Relaxed surfaces of BZn2Ir2 (Immm)

Miller indices refer to the conventional cell with roughly a = 8.1 Å, b = 5.5 Å, c = 3.0 Å. A slab's termination, or an adsorbate's site, needn't be the most stable one. Unless it was free, the lattice is the bulk crystal's, which may come from another functional.

A (100) slab (4 B, 8 Ir and 8 Zn atoms), relaxed in r2SCAN:
20
Lattice="2.9821 0 0 0 5.5499 0 0 0 29.9263" pbc="T T F"
Zn 0 2.775 7.378
B 0 0 8.731
Ir 1.491 1.391 8.937
Ir 1.491 4.159 8.937
Zn 0 2.775 10.665
Zn 1.491 0 11.177
Ir 0 1.363 12.949
B 1.491 2.775 12.942
Ir 0 4.187 12.949
Zn 1.491 0 14.702
Zn 0 2.775 15.224
B 0 0 16.984
Ir 1.491 1.412 16.978
Ir 1.491 4.137 16.978
Zn 0 2.775 18.749
Zn 1.491 0 19.261
Ir 0 1.384 20.989
Ir 0 4.166 20.989
B 1.491 2.775 21.195
Zn 1.491 0 22.549
